Relaxed structures from a DFT study of the Σ21 (541)[-111] symmetric tilt grain boundary in CsCl-type RuAl

They can include metastable forms and reference structures, such as a clean host or a free molecule. Learned potentials proposed many of the starting structures, and made any amorphous part.

The cleaved cell (52 Al and 52 Ru atoms, net moment 4 μB), relaxed in r2SCAN:
104
Lattice="5.1668 0 0 0 11.1615 0 0 0 37.5006" pbc="T T F"
Ru 0.888 5.527 7.031
Al 3.451 5.562 6.967
Al 1.961 3.165 7.417
Ru 4.536 3.269 7.372
Ru 2.774 0.812 7.818
Al 0.178 0.856 7.85
Ru 1.018 9.63 8.273
Al 3.612 9.599 8.292
Ru 4.565 7.207 8.578
Al 1.963 7.251 8.723
Ru 2.718 4.822 9.213
Al 0.133 4.792 9.279
Ru 1.034 2.421 9.682
Al 3.617 2.416 9.655
Al 1.895 0.031 10.114
Ru 4.48 0.034 10.128
Al 0.17 8.81 10.548
Ru 2.761 8.812 10.56
Ru 1.042 6.438 11.006
Al 3.635 6.436 10.991
Al 1.896 4.037 11.485
Ru 4.467 4.023 11.494
Al 0.152 1.613 11.956
Ru 2.738 1.61 11.957
Ru 1.003 10.383 12.428
Al 3.582 10.387 12.429
Al 1.892 8.022 12.861
Ru 4.471 8.03 12.86
Al 0.169 5.643 13.304
Ru 2.744 5.647 13.317
Ru 1.055 3.225 13.731
Al 3.624 3.224 13.758
Ru 4.445 0.793 14.249
Al 1.851 0.789 14.282
Al 0.109 9.61 14.803
Ru 2.688 9.592 14.784
Ru 1.024 7.263 15.17
Al 3.629 7.264 15.165
Al 1.858 4.807 15.587
Ru 4.45 4.834 15.569
Al 0.201 2.429 15.885
Ru 2.79 2.383 16.052
Al 3.56 11.144 16.585
Ru 0.951 0.033 16.732
Al 1.807 8.869 17.228
Ru 4.39 8.864 17.227
Al 0.135 6.439 17.345
Ru 2.697 6.463 17.379
Al 3.476 4.014 17.758
Ru 0.894 3.848 17.875
Al 2.249 1.555 18.283
Ru 4.815 1.713 18.313
Al 1.766 5.531 19.411
Ru 4.357 5.523 19.467
Ru 0.78 7.879 19.455
Al 3.337 7.951 19.474
Ru 2.433 10.421 19.534
Al 5.024 10.284 19.584
Ru 4.028 1.512 20.518
Al 1.456 1.549 20.69
Ru 0.577 3.908 20.946
Al 3.169 3.887 21.076
Ru 2.514 6.385 21.502
Al 5.107 6.45 21.589
Al 1.608 8.795 21.723
Ru 4.181 8.813 21.741
Ru 0.58 11.086 22.254
Al 3.159 11.08 22.298
Ru 2.385 2.342 22.858
Al 4.968 2.35 22.851
Al 1.533 4.754 23.269
Ru 4.133 4.754 23.297
Ru 0.754 7.202 23.749
Al 3.346 7.199 23.726
Ru 2.374 9.539 24.143
Al 4.956 9.552 24.173
Al 1.507 0.739 24.628
Ru 4.099 0.756 24.634
Ru 0.696 3.159 25.121
Al 3.283 3.17 25.137
Ru 2.418 5.568 25.56
Al 5.004 5.56 25.561
Al 1.56 7.962 26.029
Ru 4.134 7.952 26.015
Ru 0.702 10.349 26.489
Al 3.289 10.352 26.502
Ru 2.412 1.568 26.943
Al 4.985 1.559 26.94
Al 1.581 3.969 27.41
Ru 4.162 3.966 27.407
Ru 0.699 6.351 27.842
Al 3.285 6.343 27.866
Al 4.969 8.726 28.234
Ru 2.39 8.744 28.293
Al 1.622 0.007 28.776
Ru 4.227 11.138 28.921
Ru 0.671 2.39 29.224
Al 3.261 2.359 29.214
Ru 2.445 4.735 29.71
Al 5.019 4.782 29.685
Al 1.641 7.093 30.1
Ru 4.214 7.197 30.143
Ru 0.569 9.449 30.48
Al 3.129 9.492 30.534
